Relaxed structures: P4/mmm TiAl(110) on Pmc21 InGaN2(100) [wurtzite (11-20)]

2 cells of TiAl(110) on 1 of InGaN2(100), with [1-11] along [001]; the film is strained by +3.2% and −4.2% in the plane and +0.6% along its normal. The learned potential PET-MAD placed the film on the substrate, for up to three pairs of terminations. DFT then relaxed up to 6 Å on each side of the interface, with the rest of the substrate held and the rest of the film rigid, and the same atoms of each slab alone.

The strained slab of P4/mmm TiAl(110) alone (12 Al and 12 Ti atoms), relaxed in r2SCAN+rVV10:
24
Lattice="5.4497 0 0 0 5.8485 0 0 0 23.04" pbc="T T F"
Al 2.195 1.416 6.551
Ti 4.92 1.414 6.575
Ti 2.196 4.341 6.575
Al 4.921 4.339 6.551
Al 3.559 2.878 8.495
Al 0.834 5.803 8.495
Ti 0.834 2.878 8.556
Ti 3.559 5.803 8.556
Al 2.198 1.417 10.521
Ti 4.923 1.417 10.536
Ti 2.198 4.341 10.536
Al 4.922 4.341 10.521
Ti 0.837 2.878 12.501
Al 3.561 2.881 12.504
Al 0.836 5.805 12.504
Ti 3.561 5.803 12.501
Al 2.197 1.419 14.521
Ti 4.922 1.419 14.479
Ti 2.197 4.343 14.479
Al 4.922 4.343 14.521
Ti 0.829 2.879 16.465
Al 3.556 2.88 16.456
Al 0.831 5.804 16.456
Ti 3.554 5.804 16.465

The interface (12 Al, 14 Ga, 14 In, 28 N and 12 Ti atoms), relaxed in r2SCAN+rVV10:
80
Lattice="5.4497 0 0 0 5.8485 0 0 0 48" pbc="T T F"
N 4.89 1.085 7.138
N 2.165 4.765 7.139
In 2.839 0.889 7.247
In 0.112 4.96 7.244
N 1.946 2.096 8.748
N 4.671 3.754 8.746
Ga 0.002 1.978 8.756
Ga 2.727 3.872 8.756
In 2.729 1.014 10.455
N 4.904 1.08 10.455
In 0.004 4.834 10.455
N 2.178 4.769 10.456
Ga 0.007 1.987 12.116
N 1.951 2.085 12.116
N 4.676 3.763 12.116
Ga 2.732 3.862 12.116
In 2.726 1.012 13.786
N 4.896 1.078 13.786
In 0.001 4.837 13.786
N 2.172 4.771 13.786
Ga 0.007 1.987 15.457
N 1.951 2.085 15.457
N 4.676 3.763 15.457
Ga 2.732 3.862 15.457
In 2.726 1.012 17.127
N 4.896 1.078 17.127
In 0.001 4.837 17.127
N 2.172 4.771 17.127
Ga 0.007 1.987 18.798
N 1.951 2.085 18.798
N 4.676 3.763 18.798
Ga 2.732 3.862 18.798
In 2.726 1.012 20.468
N 4.896 1.078 20.468
In 0.001 4.837 20.468
N 2.172 4.771 20.468
Ga 0.007 1.987 22.139
N 1.951 2.085 22.139
N 4.676 3.763 22.139
Ga 2.732 3.862 22.139
In 2.726 1.012 23.809
N 4.896 1.078 23.809
In 0.001 4.837 23.809
N 2.172 4.771 23.809
Ga 0.008 2.003 25.46
N 1.952 2.071 25.495
Ga 2.731 3.845 25.455
N 4.674 3.776 25.494
N 4.872 1.093 27.104
N 2.138 4.763 27.091
In 2.716 0.987 27.181
In 5.433 4.868 27.174
Ga 2.645 3.889 28.747
Ga 5.379 1.982 28.762
N 1.908 2.057 28.822
N 4.619 3.793 28.814
Ti 1.906 1.448 30.68
Ti 4.619 4.239 30.707
Al 4.646 1.281 31.086
Al 1.91 4.426 31.103
Al 0.556 2.826 32.874
Ti 3.278 2.849 32.947
Al 3.286 5.763 32.929
Ti 0.569 5.764 33.006
Al 4.65 1.383 34.926
Al 1.925 4.297 34.926
Ti 1.924 1.387 34.96
Ti 4.648 4.287 34.96
Al 0.562 2.84 36.926
Ti 3.287 2.838 36.924
Ti 0.562 5.762 36.924
Al 3.287 5.764 36.926
Ti 1.923 1.378 38.901
Al 4.648 1.378 38.944
Al 1.923 4.303 38.944
Ti 4.648 4.302 38.901
Al 0.556 2.839 40.879
Ti 3.28 2.839 40.887
Ti 0.555 5.763 40.887
Al 3.281 5.763 40.879
